Relaxed point defects in TiScY2Ge2 (Cmcm)

Each is one defect in a periodic cell, named by the atoms that it adds and removes. Nearby atoms may have rearranged, and its site needn't be the most stable one. Unless it was free, the lattice is the bulk crystal's, which may come from another functional.

One interstitial N atom (Ge16NSc8Ti8Y16, net moment 22.1 μB), relaxed in r2SCAN with the lattice free:
49
Lattice="7.7311 -2.9319 -5.8999 7.7311 -2.9319 5.8999 7.7307 -14.6604 0" pbc="T T T"
Ge 13.475 -16.144 -4.432
Y 12.735 -13.182 -4.432
Y 10.446 -10.211 -4.432
Ge 9.704 -7.337 -4.432
Sc 15.45 -14.677 -2.954
Ti 15.458 -11.756 -2.958
Ti 7.732 -8.788 -2.956
Sc 7.731 -5.869 -2.965
Ti 7.72 -2.936 -2.972
Y 20.481 -19.093 -1.483
Y 12.75 -16.161 -1.48
Y 18.158 -16.167 -1.479
Y 10.427 -13.235 -1.485
Ge 13.503 -13.185 -1.485
Ge 17.41 -13.182 -1.484
Y 12.752 -10.303 -1.485
Ge 9.679 -10.25 -1.479
Y 10.433 -7.363 -1.48
Ge 13.507 -7.318 -1.457
Ge 5.776 -4.387 -1.507
Ge 9.674 -4.389 -1.505
Sc 15.458 -14.611 -0.012
Sc 7.719 -11.745 -0.009
Ti 15.463 -11.72 -0.008
Ti 7.727 -8.824 -0.005
Sc 15.462 -8.801 0.001
Sc 7.723 -5.881 -0.001
Ti 15.451 -5.868 0.008
Ti 7.723 -2.934 -0.016
Ge 13.525 -16.105 1.468
Ge 17.388 -16.105 1.468
Ge 9.668 -13.216 1.468
Y 12.741 -13.151 1.468
Ge 13.516 -10.273 1.468
Y 10.439 -10.25 1.468
Ge 5.769 -7.384 1.468
Ge 9.684 -7.384 1.468
Y 12.74 -7.298 1.468
Y 5.122 -4.353 1.468
Y 10.327 -4.357 1.468
N 7.727 -4.343 1.468
Y 2.712 -1.437 1.468
Sc 15.458 -14.611 2.949
Sc 7.723 -5.881 2.937
Ti 7.723 -2.934 2.953
Ge 13.503 -13.185 4.421
Y 12.752 -10.303 4.421
Y 10.433 -7.363 4.417
Ge 9.674 -4.389 4.442
